Relaxed surfaces of CaOLi4 (P4/nmm)

Miller indices refer to the conventional cell with roughly a = 3.4 Å, c = 18.7 Å. A slab's termination, or an adsorbate's site, needn't be the most stable one. Unless it was free, the lattice is the bulk crystal's, which may come from another functional.

A (001) slab (2 Ca, 8 Li and 2 O atoms), relaxed in RPBE with the first 6 atoms held:
12
Lattice="3.4481 0 0 0 3.4481 0 0 0 32.1728" pbc="T T F"
Li 0.862 0.862 11.22
Li 2.586 2.586 12.97
Li 0.862 0.862 14.771
Li 2.586 2.586 16.521
Li 0.862 0.862 18.346
Li 2.586 2.586 20.231
Li 0.862 0.862 7.629
Li 2.586 2.586 9.47
Ca 0.862 0.862 22.238
O 2.586 2.586 22.235
O 0.862 0.862 24.591
Ca 2.586 2.586 24.633

A (001) slab with N added as an adsorbate (8 Ca, 32 Li, 1 N and 8 O atoms), relaxed in RPBE with the first 40 atoms held:
49
Lattice="6.8962 0 0 0 6.8962 0 0 0 32.1728" pbc="T T F"
O 0.862 0.862 6.332
O 4.31 0.862 6.332
Ca 2.586 2.586 6.29
Ca 6.034 2.586 6.29
O 0.862 4.31 6.332
O 4.31 4.31 6.332
Ca 2.586 6.034 6.29
Ca 6.034 6.034 6.29
Ca 0.862 0.862 8.685
Ca 4.31 0.862 8.685
O 2.586 2.586 8.688
O 6.034 2.586 8.688
Ca 0.862 4.31 8.685
Ca 4.31 4.31 8.685
O 2.586 6.034 8.688
O 6.034 6.034 8.688
Li 2.586 2.586 10.692
Li 6.034 2.586 10.692
Li 2.586 6.034 10.692
Li 6.034 6.034 10.692
Li 0.862 0.862 12.577
Li 4.31 0.862 12.577
Li 0.862 4.31 12.577
Li 4.31 4.31 12.577
Li 2.586 2.586 14.402
Li 6.034 2.586 14.402
Li 2.586 6.034 14.402
Li 6.034 6.034 14.402
Li 0.862 0.862 16.152
Li 4.31 0.862 16.152
Li 0.862 4.31 16.152
Li 4.31 4.31 16.152
Li 2.586 2.586 17.953
Li 6.034 2.586 17.953
Li 2.586 6.034 17.953
Li 6.034 6.034 17.953
Li 0.862 0.862 19.703
Li 4.31 0.862 19.703
Li 0.862 4.31 19.703
Li 4.31 4.31 19.703
Li 2.587 2.587 21.541
Li 6.034 2.591 21.499
Li 2.591 6.034 21.499
Li 6.036 6.036 21.753
N 2.587 2.587 23.435
Li 1.242 1.242 23.527
Li 3.931 1.242 23.531
Li 1.242 3.931 23.531
Li 3.932 3.932 23.532

A (001) slab (8 Ca, 32 Li and 8 O atoms), relaxed in RPBE with the first 40 atoms held:
48
Lattice="6.8962 0 0 0 6.8962 0 0 0 32.1728" pbc="T T F"
O 0.862 0.862 6.332
O 4.31 0.862 6.332
Ca 2.586 2.586 6.29
Ca 6.034 2.586 6.29
O 0.862 4.31 6.332
O 4.31 4.31 6.332
Ca 2.586 6.034 6.29
Ca 6.034 6.034 6.29
Ca 0.862 0.862 8.685
Ca 4.31 0.862 8.685
O 2.586 2.586 8.688
O 6.034 2.586 8.688
Ca 0.862 4.31 8.685
Ca 4.31 4.31 8.685
O 2.586 6.034 8.688
O 6.034 6.034 8.688
Li 2.586 2.586 10.692
Li 6.034 2.586 10.692
Li 2.586 6.034 10.692
Li 6.034 6.034 10.692
Li 0.862 0.862 12.577
Li 4.31 0.862 12.577
Li 0.862 4.31 12.577
Li 4.31 4.31 12.577
Li 2.586 2.586 14.402
Li 6.034 2.586 14.402
Li 2.586 6.034 14.402
Li 6.034 6.034 14.402
Li 0.862 0.862 16.152
Li 4.31 0.862 16.152
Li 0.862 4.31 16.152
Li 4.31 4.31 16.152
Li 2.586 2.586 17.953
Li 6.034 2.586 17.953
Li 2.586 6.034 17.953
Li 6.034 6.034 17.953
Li 0.862 0.862 19.703
Li 4.31 0.862 19.703
Li 0.862 4.31 19.703
Li 4.31 4.31 19.703
Li 2.586 2.586 21.458
Li 6.034 2.587 21.473
Li 2.587 6.034 21.473
Li 6.035 6.035 21.496
Li 0.883 0.883 23.316
Li 4.289 0.883 23.316
Li 0.883 4.289 23.316
Li 4.289 4.289 23.316
